Relaxed structures from a DFT study of one added water molecule (whole or as two hydroxyls) in amorphous In-Ga-Zn oxide (In:Ga:Zn = 1:3:6)

They can include metastable forms and reference structures, such as a clean host or a free molecule. Learned potentials proposed many of the starting structures, and made any amorphous part.

A periodic cell (Ga21H2In7O85Zn42), relaxed in r2SCAN:
157
Lattice="12.5287 0 0 0 12.5287 0 0 0 12.5287" pbc="T T T"
Zn 9.272 4.346 0.026
O 10.449 5.966 0.029
O 4.665 11.89 0.135
Zn 11.658 1.818 0.24
O 4.853 4.256 0.168
O 1.605 5.08 0.197
O 6.02 1.984 0.518
In 8.472 8.841 0.454
Zn 3.523 5.617 0.567
Ga 9.355 12.211 0.614
O 6.602 9.691 0.845
O 10.437 3.133 0.947
O 7.352 5.089 0.894
O 3.171 9.29 0.907
O 9.656 10.442 1.216
Zn 4.971 8.583 1.267
Ga 6.36 3.558 1.411
O 0.118 10.018 1.45
Zn 4.935 0.635 1.54
O 0.25 0.961 1.649
Zn 1.407 8.457 1.625
Zn 1.903 2.086 1.682
O 0.063 6.614 1.834
Zn 1.078 11.721 1.779
Zn 10.641 6.689 1.985
O 8.747 7.527 2.005
Ga 1.224 5.213 2.112
O 9.414 0.537 2.22
O 2.963 5.796 2.395
Ga 11.114 10.22 2.456
Zn 6.988 10.755 2.469
O 3.505 1.405 2.611
Zn 7.823 5.911 2.624
O 6.46 12.52 2.574
O 7.905 2.954 2.656
Ga 9.847 3.355 2.654
O 1.073 3.53 2.735
H 4.427 2.782 2.793
O 5.131 3.495 2.86
Zn 11.306 0.845 3.012
Ga 7.845 1.079 3.016
O 9.75 5.188 2.993
O 4.946 8.048 3.09
O 10.927 8.604 3.287
O 2.112 11.466 3.463
Ga 3.492 7.054 3.604
O 1.981 8.184 3.553
O 11.532 11.571 3.623
Zn 9.012 8.539 3.765
O 10.711 2.394 3.921
O 7.538 9.731 3.895
Ga 2.902 0.499 4.095
O 6.808 5.309 4.144
Ga 4.97 4.48 4.43
Zn 0.06 8.131 4.353
Zn 5.764 9.149 4.439
Zn 2.624 9.859 4.45
O 7.731 1.347 4.822
In 1.237 3.233 4.843
Zn 7.612 3.405 4.807
O 1.323 1.111 4.876
Zn 9.936 5.701 4.865
Zn 0.416 11.79 4.936
O 4.294 6.089 4.98
O 3.388 3.314 5.082
O 1.501 5.35 5.23
O 11.566 6.769 5.292
O 8.886 7.364 5.316
O 4.265 0.463 5.361
O 0.835 9.659 5.441
O 4.295 10.064 5.375
Zn 7.007 6.663 5.566
O 5.858 3.404 5.77
O 9.154 4.115 5.764
Zn 10.501 2.598 5.865
Ga 4.455 2.153 6.015
O 12.107 3.695 6.116
Ga 8.094 0.224 6.202
O 6.375 8.42 6.184
O 8.835 11.059 6.243
Ga 12.509 5.519 6.282
Zn 2.984 5.639 6.402
H 2.402 8.116 6.357
Zn 7.982 9.409 6.532
Zn 4.899 11.619 6.578
Zn 10.252 7.727 6.74
O 9.669 1.057 6.862
O 3.041 7.644 6.912
O 12.438 11.786 6.945
Zn 4.646 8.781 7.042
Ga 0.28 9.915 7.181
Zn 10.451 11.608 7.225
O 7.121 5.843 7.338
O 6.641 12.509 7.393
Zn 5.77 4.443 7.484
O 11.113 9.306 7.496
O 10.605 5.984 7.65
O 4.362 1.973 7.844
In 8.961 4.681 7.788
O 0.727 6.286 7.829
O 3.851 4.716 7.901
O 4.307 10.569 8.113
Zn 0.732 0.58 8.183
O 8.667 8.441 8.156
O 1.321 2.549 8.286
O 7.166 3.402 8.457
O 1.415 9.451 8.502
Zn 6.197 1.589 8.642
Ga 3.059 3.054 8.592
Zn 1.975 7.615 8.65
Zn 9.497 1.594 8.763
O 10.225 3.351 8.796
O 5.361 8.123 8.944
Ga 11.856 6.13 8.999
In 7.185 7.204 8.975
Zn 2.577 10.825 9.148
O 9.623 11.3 9.123
Zn 7.689 11.7 9.106
O 11.477 0.877 9.204
O 1.985 0.021 9.516
In 12.128 2.972 9.475
In 10.191 9.211 9.489
Ga 5.114 9.8 9.611
O 7.945 1.008 9.714
Zn 4.022 5.542 9.776
O 8.505 5.638 9.781
Ga 7.27 4.2 10.117
O 5.939 5.509 10.24
O 2.687 6.781 10.171
O 11.307 7.438 10.173
O 6.568 10.648 10.23
O 3.31 3.645 10.347
O 12.394 4.927 10.307
Ga 10.905 12.069 10.334
O 5.651 2.004 10.517
O 11.576 10.396 10.641
O 3.597 9.869 10.726
Zn 9.641 6.651 10.959
O 8.723 8.38 11.024
Zn 1.738 0.717 11.272
O 0.364 2.232 11.313
Ga 7.239 1.542 11.454
O 8.053 3.266 11.473
Zn 1.728 3.587 11.545
Zn 3.024 8.049 11.561
Ga 4.452 2.691 11.728
O 10.626 0.298 11.988
In 0.004 6.356 11.962
Zn 0.297 9.959 11.962
Zn 6.334 11.189 12.055
Zn 6.028 5.853 12.168
O 1.064 8.144 12.157
O 1.626 11.553 12.329
O 7.771 12.472 12.281
O 2.847 1.996 12.419
Ga 3.292 10.777 12.369
O 4.642 7.136 12.503

A periodic cell (Ga21H2In7O85Zn42), relaxed in HSE06:
157
Lattice="12.5287 0 0 0 12.5287 0 0 0 12.5287" pbc="T T T"
Zn 9.277 4.325 0.006
Zn 11.655 1.81 0.233
O 4.844 4.244 0.16
O 1.594 5.074 0.187
O 4.666 11.865 0.166
O 6.016 1.988 0.519
In 8.489 8.86 0.474
Zn 3.519 5.601 0.571
Ga 9.348 12.221 0.619
O 6.616 9.682 0.85
O 10.425 3.121 0.949
O 7.335 5.082 0.896
O 3.165 9.278 0.888
O 9.65 10.458 1.237
Zn 4.966 8.576 1.262
Ga 6.351 3.556 1.407
O 0.109 10.022 1.446
Zn 4.949 0.63 1.55
O 0.254 0.965 1.643
Zn 1.397 8.457 1.617
Zn 1.909 2.085 1.688
O 0.043 6.595 1.812
Zn 1.072 11.72 1.781
Zn 10.629 6.646 1.954
O 8.765 7.52 1.993
Ga 1.212 5.21 2.093
O 9.41 0.547 2.219
O 2.936 5.815 2.381
Ga 11.117 10.232 2.463
Zn 6.997 10.749 2.475
O 3.512 1.407 2.616
Ga 9.831 3.346 2.649
Zn 7.828 5.897 2.614
O 6.475 12.516 2.584
O 7.896 2.95 2.661
O 1.079 3.539 2.736
H 4.428 2.788 2.794
O 5.117 3.51 2.849
Zn 11.309 0.853 3.005
Ga 7.849 1.08 3.027
O 9.744 5.176 2.998
O 4.918 8.063 3.088
O 10.931 8.634 3.307
O 2.116 11.476 3.469
Ga 3.476 7.056 3.593
O 1.97 8.187 3.552
O 11.547 11.584 3.615
Zn 9.019 8.53 3.761
O 10.696 2.394 3.914
O 7.531 9.708 3.891
Ga 2.901 0.508 4.095
O 6.808 5.312 4.145
Ga 4.975 4.482 4.426
Zn 0.05 8.149 4.367
Zn 5.76 9.131 4.448
Zn 2.624 9.863 4.447
O 7.738 1.345 4.829
In 1.248 3.241 4.832
Zn 7.613 3.404 4.814
O 1.328 1.127 4.869
Zn 9.944 5.697 4.87
Zn 0.42 11.796 4.941
O 4.285 6.085 4.954
O 3.39 3.316 5.079
O 1.511 5.341 5.237
O 11.575 6.76 5.3
O 8.9 7.367 5.323
O 4.252 0.471 5.368
O 4.298 10.064 5.38
O 0.839 9.669 5.452
Zn 7.03 6.657 5.571
O 5.852 3.404 5.762
O 9.152 4.115 5.779
Zn 10.504 2.602 5.853
Ga 4.448 2.159 6.013
O 12.118 3.697 6.096
Ga 8.095 0.229 6.212
O 6.379 8.409 6.189
O 8.826 11.064 6.243
Ga 12.525 5.513 6.278
Zn 2.999 5.645 6.394
H 2.415 8.117 6.362
Zn 7.993 9.399 6.531
Zn 4.899 11.623 6.576
Zn 10.27 7.717 6.75
O 9.668 1.06 6.866
O 3.048 7.643 6.914
O 12.433 11.789 6.948
Zn 4.65 8.788 7.046
Ga 0.278 9.926 7.185
Zn 10.442 11.609 7.225
O 7.13 5.825 7.338
O 6.644 12.517 7.396
Zn 5.773 4.426 7.483
O 11.117 9.307 7.503
O 10.596 5.976 7.656
O 4.356 1.987 7.838
In 8.968 4.675 7.795
O 0.715 6.286 7.827
O 3.852 4.71 7.897
O 4.32 10.568 8.117
Zn 0.722 0.583 8.199
O 8.672 8.446 8.17
O 1.312 2.558 8.306
O 7.166 3.403 8.468
O 1.419 9.459 8.492
Ga 3.053 3.058 8.589
Zn 1.963 7.617 8.642
Zn 6.19 1.585 8.651
Zn 9.504 1.599 8.763
O 10.227 3.36 8.814
In 7.189 7.2 8.936
O 5.392 8.137 8.948
Ga 11.85 6.128 8.995
Zn 2.589 10.824 9.145
O 9.628 11.3 9.127
Zn 7.695 11.71 9.125
O 11.472 0.882 9.221
O 1.983 0.016 9.514
In 12.125 2.976 9.486
In 10.2 9.219 9.492
Ga 5.123 9.805 9.613
O 7.952 1.016 9.721
Zn 4.017 5.535 9.768
O 8.497 5.66 9.778
Ga 7.278 4.22 10.109
O 5.937 5.505 10.236
O 2.703 6.795 10.157
O 11.309 7.441 10.156
O 6.563 10.661 10.238
O 3.315 3.638 10.34
O 12.39 4.932 10.3
Ga 10.902 12.066 10.338
O 5.631 1.95 10.528
O 11.578 10.4 10.637
O 3.609 9.875 10.726
Zn 9.643 6.682 10.95
O 8.775 8.423 11.062
Zn 1.737 0.712 11.271
O 0.36 2.236 11.311
Ga 7.232 1.542 11.45
O 8.03 3.272 11.465
Zn 1.736 3.579 11.539
Zn 3.021 8.049 11.559
Ga 4.45 2.68 11.724
O 10.618 0.288 11.989
In 0 6.346 11.953
Zn 0.296 9.954 11.961
Zn 6.337 11.188 12.066
Zn 6.011 5.84 12.16
O 1.049 8.128 12.152
O 1.634 11.547 12.331
O 7.768 12.482 12.287
O 2.845 1.998 12.413
Ga 3.293 10.771 12.368
O 10.449 5.943 12.526
O 4.634 7.122 12.511

A periodic cell (Ga21H2In7O85Zn42), relaxed in r2SCAN:
157
Lattice="12.5287 0 0 0 12.5287 0 0 0 12.5287" pbc="T T T"
Zn 9.317 4.353 0.013
O 10.487 5.987 0.035
O 4.92 4.176 0.071
O 1.661 5.101 0.149
Zn 11.682 1.825 0.222
O 4.64 12.037 0.244
In 8.456 8.863 0.511
Zn 3.592 5.543 0.59
Ga 9.412 12.167 0.57
O 6.541 1.882 0.822
O 7.402 5.163 0.814
O 10.544 3.194 0.934
O 3.223 9.377 0.985
O 6.613 9.71 1.006
O 9.698 10.434 1.227
Ga 6.383 3.643 1.34
Zn 4.965 8.578 1.313
O 0.157 10.018 1.484
Zn 1.86 2.08 1.597
Zn 4.939 0.809 1.676
O 0.206 0.935 1.666
Zn 1.488 8.482 1.662
O 0.112 6.641 1.777
Zn 1.117 11.726 1.817
Ga 1.243 5.223 2.039
Zn 10.703 6.748 1.999
O 8.784 7.544 2.038
O 9.382 0.632 2.088
O 2.97 5.772 2.388
Ga 11.139 10.168 2.466
O 3.334 1.332 2.62
O 1 3.539 2.639
Zn 7.94 5.866 2.589
O 8.135 3.119 2.711
Ga 10.009 3.42 2.654
Zn 6.999 10.784 2.664
O 6.429 12.526 2.679
Ga 7.772 1.246 2.786
O 5.323 3.55 2.775
Zn 11.201 0.771 2.95
O 9.905 5.238 3.028
O 4.996 7.971 3.111
O 10.972 8.547 3.303
Ga 3.521 7.013 3.622
O 1.999 8.124 3.585
O 2.013 11.391 3.561
H 3.49 2.878 3.708
O 11.356 11.539 3.654
Zn 9.056 8.512 3.813
O 10.961 2.447 3.934
O 7.582 9.692 4.017
Ga 2.751 0.47 4.125
O 6.983 5.411 4.187
Ga 5.248 4.529 4.262
Zn 0.093 8.081 4.406
Zn 5.785 9.056 4.478
In 0.523 3.004 4.616
O 3.504 3.216 4.634
Zn 2.569 9.755 4.609
O 7.928 1.401 4.652
Zn 7.713 3.433 4.725
H 2.778 3.903 4.809
O 1.139 1.058 4.862
Zn 10.067 5.697 4.922
O 4.322 5.953 4.917
Zn 0.297 11.693 4.912
O 11.79 6.569 5.247
O 1.65 4.796 5.345
O 4.317 10.024 5.342
O 4.071 0.458 5.394
O 9.025 7.349 5.374
O 0.712 9.693 5.419
Zn 7.141 6.706 5.623
O 5.913 3.38 5.707
O 9.159 4.155 5.796
Zn 10.331 2.563 5.908
Ga 8.011 0.325 6.114
Ga 5.053 1.789 6.145
O 11.922 3.647 6.262
Ga 0.143 5.363 6.31
O 6.391 8.402 6.261
Zn 3.032 5.809 6.4
O 8.665 11.17 6.442
Zn 4.75 11.537 6.503
Zn 7.901 9.491 6.663
O 3.017 7.668 6.758
O 6.317 0.51 6.904
O 9.559 1.091 6.905
Zn 10.187 7.742 6.883
Zn 4.576 8.672 7.041
O 12.347 11.782 6.956
Ga 0.262 9.921 7.19
Zn 10.368 11.673 7.303
Zn 5.786 4.416 7.439
O 7.149 5.83 7.364
O 11.104 9.303 7.55
O 10.612 6.03 7.74
O 3.881 4.732 7.832
In 8.984 4.71 7.824
O 0.815 6.155 7.835
O 4.405 2.045 7.873
Zn 0.731 0.581 8.114
O 4.344 10.596 8.139
O 1.299 2.542 8.232
O 8.666 8.481 8.232
Ga 3.026 3.113 8.443
Zn 2.087 7.66 8.436
O 7.147 3.408 8.504
O 1.404 9.481 8.503
Zn 6.159 1.603 8.78
Zn 9.407 1.599 8.813
O 10.144 3.352 8.898
Ga 11.949 6.124 9.011
In 7.167 7.216 8.971
O 5.353 8.133 8.993
O 11.446 0.884 9.136
Zn 2.575 10.825 9.165
O 9.701 11.296 9.268
In 12.093 2.959 9.396
O 1.928 0.013 9.497
In 10.288 9.208 9.558
Ga 5.113 9.816 9.639
O 7.829 0.983 9.712
Zn 4.012 5.624 9.664
O 8.499 5.698 9.824
Zn 7.954 11.607 9.943
Ga 7.291 4.249 10.133
O 2.683 6.859 10.068
O 3.225 3.701 10.235
O 5.919 5.523 10.22
O 11.394 7.416 10.21
O 12.469 4.891 10.32
Ga 11.09 12.076 10.341
O 6.52 10.547 10.469
O 11.736 10.4 10.633
O 5.606 1.919 10.704
O 3.604 9.929 10.774
Zn 9.671 6.683 10.983
O 8.844 8.456 11.096
Zn 1.723 0.738 11.242
O 0.326 2.221 11.248
O 8.095 3.269 11.445
Zn 1.569 3.708 11.376
Ga 4.259 2.786 11.548
Zn 3.054 8.06 11.501
Ga 7.246 1.567 11.577
O 10.685 0.291 11.968
In 0.039 6.419 11.971
Zn 0.403 9.976 12
Zn 6.039 5.913 12.127
O 7.875 12.326 12.09
O 1.161 8.171 12.188
Zn 6.252 11.205 12.278
O 2.777 2.052 12.363
Ga 3.329 10.847 12.429
O 1.653 11.603 12.366
O 4.619 7.132 12.521

A periodic cell (Ga21H2In7O85Zn42), relaxed in HSE06:
157
Lattice="12.5287 0 0 0 12.5287 0 0 0 12.5287" pbc="T T T"
Zn 9.312 4.337 0.007
O 10.481 5.972 0.015
O 4.901 4.18 0.055
O 1.641 5.099 0.141
Zn 11.678 1.822 0.223
O 4.645 12.002 0.267
In 8.473 8.875 0.528
Zn 3.579 5.542 0.586
Ga 9.403 12.18 0.576
O 6.489 1.899 0.783
O 7.387 5.146 0.816
O 10.528 3.183 0.941
O 3.215 9.355 0.957
O 6.626 9.704 0.996
O 9.688 10.451 1.245
Ga 6.354 3.64 1.328
Zn 4.965 8.57 1.306
O 0.148 10.021 1.481
Zn 1.876 2.084 1.605
Zn 4.955 0.799 1.674
O 0.22 0.94 1.659
Zn 1.474 8.476 1.653
O 0.093 6.627 1.76
Zn 1.114 11.723 1.815
Ga 1.229 5.223 2.025
Zn 10.691 6.725 1.989
O 8.788 7.54 2.03
O 9.395 0.634 2.096
O 2.941 5.8 2.368
Ga 11.139 10.174 2.47
O 3.345 1.323 2.621
O 1.007 3.548 2.645
Zn 7.942 5.854 2.578
Zn 7.014 10.785 2.645
O 6.465 0.01 2.675
O 8.127 3.098 2.724
Ga 9.997 3.411 2.657
Ga 7.809 1.232 2.838
O 5.297 3.594 2.761
Zn 11.222 0.776 2.946
O 9.892 5.224 3.031
O 4.976 7.99 3.111
O 10.969 8.561 3.305
Ga 3.511 7.02 3.606
O 1.992 8.129 3.582
O 2.014 11.399 3.566
O 11.371 11.544 3.648
H 3.521 2.868 3.72
Zn 9.055 8.509 3.814
O 10.963 2.449 3.927
O 7.576 9.689 4.003
Ga 2.75 0.476 4.123
O 6.987 5.418 4.189
Ga 5.263 4.544 4.258
Zn 0.084 8.086 4.415
Zn 5.783 9.059 4.482
In 0.526 3.005 4.609
O 3.52 3.184 4.649
Zn 2.564 9.758 4.602
O 7.953 1.403 4.685
Zn 7.717 3.442 4.734
O 1.14 1.068 4.849
H 2.799 3.864 4.837
Zn 10.088 5.692 4.928
O 4.306 5.948 4.887
Zn 0.301 11.692 4.917
O 11.827 6.53 5.217
O 4.313 10.023 5.348
O 4.066 0.459 5.393
O 1.676 4.751 5.373
O 9.048 7.35 5.377
O 0.708 9.695 5.431
Zn 7.173 6.707 5.631
O 5.912 3.381 5.695
O 9.164 4.154 5.808
Zn 10.333 2.559 5.9
Ga 8.008 0.335 6.146
Ga 5.036 1.799 6.136
O 11.925 3.647 6.238
Ga 0.168 5.347 6.304
O 6.398 8.398 6.257
Zn 3.052 5.801 6.394
O 8.647 11.178 6.462
Zn 4.735 11.541 6.501
Zn 7.894 9.495 6.691
O 3.036 7.65 6.774
O 6.307 0.529 6.902
O 9.56 1.094 6.923
Zn 10.165 7.746 6.918
Zn 4.581 8.677 7.041
O 12.34 11.785 6.962
Ga 0.251 9.93 7.196
Zn 10.359 11.679 7.315
Zn 5.794 4.403 7.434
O 7.162 5.819 7.364
O 11.1 9.305 7.567
O 10.601 6.029 7.74
O 3.89 4.726 7.834
In 8.992 4.705 7.827
O 0.799 6.157 7.83
O 4.391 2.057 7.856
Zn 0.722 0.585 8.132
O 4.354 10.598 8.142
O 1.287 2.553 8.25
O 8.664 8.482 8.254
Ga 3.017 3.119 8.438
Zn 2.077 7.662 8.43
O 7.155 3.41 8.503
O 1.406 9.49 8.49
Zn 6.149 1.607 8.772
Zn 9.409 1.614 8.824
O 10.155 3.363 8.904
Ga 11.94 6.122 9.003
In 7.167 7.204 8.951
O 5.386 8.148 8.992
O 11.442 0.889 9.159
Zn 2.583 10.824 9.162
O 9.704 11.293 9.282
In 12.091 2.96 9.414
O 1.93 0.01 9.497
In 10.298 9.216 9.572
Ga 5.12 9.819 9.638
O 7.826 0.992 9.714
Zn 4.01 5.62 9.655
O 8.494 5.71 9.821
Zn 7.956 11.624 9.949
Ga 7.296 4.258 10.122
O 2.701 6.872 10.06
O 3.222 3.698 10.226
O 5.924 5.52 10.213
O 11.391 7.415 10.196
O 12.459 4.896 10.312
Ga 11.084 12.075 10.351
O 6.521 10.56 10.458
O 11.737 10.407 10.634
O 5.588 1.908 10.686
O 3.614 9.932 10.769
Zn 9.67 6.703 10.976
O 8.886 8.486 11.129
Zn 1.726 0.735 11.244
O 0.323 2.225 11.251
O 8.08 3.272 11.432
Zn 1.577 3.703 11.374
Ga 4.258 2.786 11.536
Zn 3.046 8.062 11.504
Ga 7.225 1.576 11.566
O 10.681 0.282 11.977
In 0.025 6.409 11.964
Zn 0.403 9.971 12.001
Zn 6.025 5.9 12.119
O 7.872 12.346 12.097
O 1.139 8.154 12.181
Zn 6.261 11.199 12.268
O 2.779 2.059 12.354
Ga 3.331 10.836 12.425
O 1.663 11.596 12.366
O 4.619 7.123 12.523
